Relaxed structures: Pm-3m NdHg(110) on Fd-3m YPt2(110)

2 cells of NdHg(110) on 1 of YPt2(110), with [1-10] along [1-10]; the film is strained by +0.4% and +0.4% in the plane and −0.3% along its normal. The learned potential PET-MAD placed the film on the substrate, for up to three pairs of terminations. DFT then relaxed up to 6 Å on each side of the interface, with the rest of the substrate held and the rest of the film rigid, and the same atoms of each slab alone.

The interface (10 Hg, 10 Nd, 20 Pt and 10 Y atoms), relaxed in r2SCAN+rVV10:
50
Lattice="5.3971 0 0 0 7.6326 0 0 0 38.4" pbc="T T F"
Y 2.7 3.676 6.558
Y 0.004 5.869 6.556
Pt 4.052 0.95 6.888
Pt 1.351 0.961 6.888
Pt 5.393 3.143 7.495
Pt 2.696 6.404 7.499
Pt 1.355 4.763 9.178
Pt 4.054 4.778 9.175
Y 0.008 0.009 9.27
Y 2.706 1.896 9.27
Pt 5.395 2.851 10.449
Pt 2.699 6.691 10.449
Pt 1.349 0.954 11.818
Pt 4.048 0.954 11.818
Y 2.699 3.816 11.818
Y 0 5.724 11.818
Pt 0 2.862 13.167
Pt 2.699 6.679 13.167
Y 2.673 1.926 14.534
Pt 3.951 4.7 14.524
Pt 1.251 4.84 14.489
Y 5.342 7.616 14.532
Pt 0.027 2.882 15.841
Pt 2.673 6.656 15.842
Pt 4.047 0.95 17.166
Pt 1.349 0.953 17.16
Y 2.717 3.669 17.368
Y 5.366 5.865 17.354
Pt 0.09 3.085 18.491
Pt 2.581 6.45 18.496
Nd 1.318 0.95 20.098
Nd 1.317 4.771 20.593
Hg 3.921 2.873 20.711
Hg 4.12 6.683 20.725
Nd 3.995 0.97 23.192
Hg 1.269 2.795 23.234
Hg 1.316 6.771 23.221
Nd 3.999 4.783 23.354
Nd 1.309 0.964 25.935
Hg 4.007 2.872 25.935
Nd 1.309 4.78 25.935
Hg 4.007 6.689 25.935
Nd 4.005 0.96 28.655
Nd 4.005 4.776 28.655
Hg 1.31 2.878 28.905
Hg 1.31 6.695 28.905
Hg 3.999 2.876 31.381
Hg 3.999 6.693 31.381
Nd 1.302 0.968 31.592
Nd 1.302 4.785 31.592

The strained slab of Pm-3m NdHg(110) alone (10 Hg and 10 Nd atoms), relaxed in r2SCAN+rVV10:
20
Lattice="5.3971 0 0 0 7.6326 0 0 0 25.6" pbc="T T F"
Nd 1.285 0.963 7.522
Hg 3.984 2.871 7.549
Nd 1.285 4.78 7.522
Hg 3.984 6.688 7.55
Nd 3.984 0.963 10.13
Hg 1.284 2.873 10.064
Nd 3.984 4.779 10.13
Hg 1.284 6.688 10.065
Nd 1.287 0.964 12.787
Hg 3.986 2.872 12.787
Nd 1.287 4.78 12.787
Hg 3.986 6.688 12.787
Nd 3.983 0.959 15.507
Nd 3.983 4.776 15.507
Hg 1.288 2.878 15.757
Hg 1.288 6.694 15.757
Hg 3.977 2.876 18.233
Hg 3.977 6.692 18.233
Nd 1.281 0.968 18.444
Nd 1.281 4.784 18.444

The interface (10 Hg, 10 Nd, 20 Pt and 10 Y atoms), relaxed in r2SCAN+rVV10:
50
Lattice="5.3971 0 0 0 7.6326 0 0 0 40.32" pbc="T T F"
Pt 2.7 7.082 7.232
Y 0.003 7.428 8.223
Y 2.7 1.998 8.27
Pt 1.338 4.702 8.643
Pt 4.061 4.707 8.644
Pt 5.395 2.526 9.342
Pt 2.697 6.668 9.794
Pt 1.348 0.966 11.076
Pt 4.051 0.961 11.08
Y 2.702 3.785 11.081
Y 0.003 5.72 11.104
Pt 0.001 2.923 12.293
Pt 2.697 6.707 12.433
Y 0 0 13.717
Y 2.699 1.908 13.717
Pt 1.349 4.77 13.717
Pt 4.048 4.77 13.717
Pt 0.002 2.902 15.119
Pt 2.699 6.691 15.057
Y 0.001 5.613 16.305
Pt 1.36 0.971 16.409
Pt 4.04 0.971 16.404
Y 2.699 3.809 16.408
Pt 2.705 6.591 17.703
Pt 5.392 2.738 18.041
Y 0.004 7.495 18.774
Y 2.7 1.949 19.017
Pt 1.359 4.774 19.235
Pt 4.062 4.792 19.261
Pt 2.689 6.967 20.349
Nd 0.003 2.815 21.252
Nd 5.394 6.473 21.841
Hg 2.698 4.519 21.908
Hg 2.704 1.295 22.179
Hg 5.395 1.106 24.308
Hg 5.394 4.791 24.531
Nd 2.696 6.779 24.474
Nd 2.697 3.037 24.608
Hg 2.7 0.988 27.213
Nd 0.002 2.896 27.213
Hg 2.7 4.804 27.213
Nd 0.002 6.712 27.213
Nd 2.697 2.892 29.934
Nd 2.697 6.708 29.934
Hg 0.003 0.994 30.184
Hg 0.003 4.81 30.184
Hg 2.692 0.992 32.66
Hg 2.692 4.808 32.66
Nd 5.393 2.9 32.871
Nd 5.393 6.716 32.871

The interface (10 Hg, 10 Nd, 20 Pt and 10 Y atoms), relaxed in r2SCAN+rVV10:
50
Lattice="5.3971 0 0 0 7.6326 0 0 0 40.32" pbc="T T F"
Pt 5.391 2.519 7.413
Pt 2.693 7.035 7.419
Y 2.693 2.052 8.336
Y 5.394 7.498 8.342
Pt 1.345 4.776 8.682
Pt 4.043 4.769 8.682
Pt 0.001 2.881 9.993
Pt 2.699 6.658 9.998
Pt 1.353 0.957 11.294
Pt 4.052 0.952 11.296
Y 2.7 3.793 11.277
Y 0 5.747 11.279
Pt 0 2.862 12.628
Pt 2.699 6.679 12.628
Y 0 0 13.977
Y 2.699 1.908 13.977
Pt 1.349 4.77 13.977
Pt 4.048 4.77 13.977
Pt 0.001 2.849 15.318
Pt 2.699 6.631 15.381
Y 2.697 3.918 16.544
Pt 1.34 0.941 16.635
Pt 4.048 0.947 16.635
Y 5.396 5.709 16.556
Pt 0 2.883 18.056
Pt 2.698 6.846 18.27
Y 2.697 2.056 18.996
Y 5.396 7.567 19.169
Pt 1.341 4.788 19.359
Pt 4.054 4.788 19.358
Hg 5.395 2.041 21.321
Nd 2.697 7.18 21.44
Hg 5.396 5.552 21.796
Nd 2.697 3.677 21.854
Nd 0 0.237 23.989
Hg 2.695 5.859 24.442
Hg 2.698 1.896 24.538
Nd 0 3.935 24.454
Nd 2.704 0.033 27.047
Hg 0.006 1.941 27.047
Nd 2.704 3.849 27.047
Hg 0.006 5.757 27.047
Nd 0.003 0.029 29.767
Nd 0.003 3.845 29.767
Hg 2.706 1.947 30.017
Hg 2.706 5.763 30.017
Hg 5.395 1.945 32.493
Hg 5.395 5.761 32.493
Nd 2.698 0.037 32.704
Nd 2.698 3.853 32.704
